Relaxed structures: AlSb/InP on InAs0.6875P0.3125(001)

Each layer is strained to the substrate's lattice, and an alloy is one quasirandom cell.

A superlattice of the two layers (Al6In6P6Sb6), relaxed in r2SCAN:
24
Lattice="4.2589 0 0 0 4.2589 0 0 0 36.0759" pbc="T T T"
Al 0 0 0.802
Sb 2.129 0 2.369
Al 2.129 2.129 3.936
Sb 0 2.129 5.51
Al 0 0 7.083
Sb 2.129 0 8.656
Al 2.129 2.129 10.23
Sb 0 2.129 11.803
Al 0 0 13.377
Sb 2.129 0 14.951
Al 2.129 2.129 16.528
Sb 0 2.129 18.078
In 0 0 19.856
P 2.129 0 21.295
In 2.129 2.129 22.734
P 0 2.129 24.168
In 0 0 25.603
P 2.129 0 27.037
In 2.129 2.129 28.472
P 0 2.129 29.907
In 0 0 31.341
P 2.129 0 32.777
In 2.129 2.129 34.211
P 0 2.129 35.671
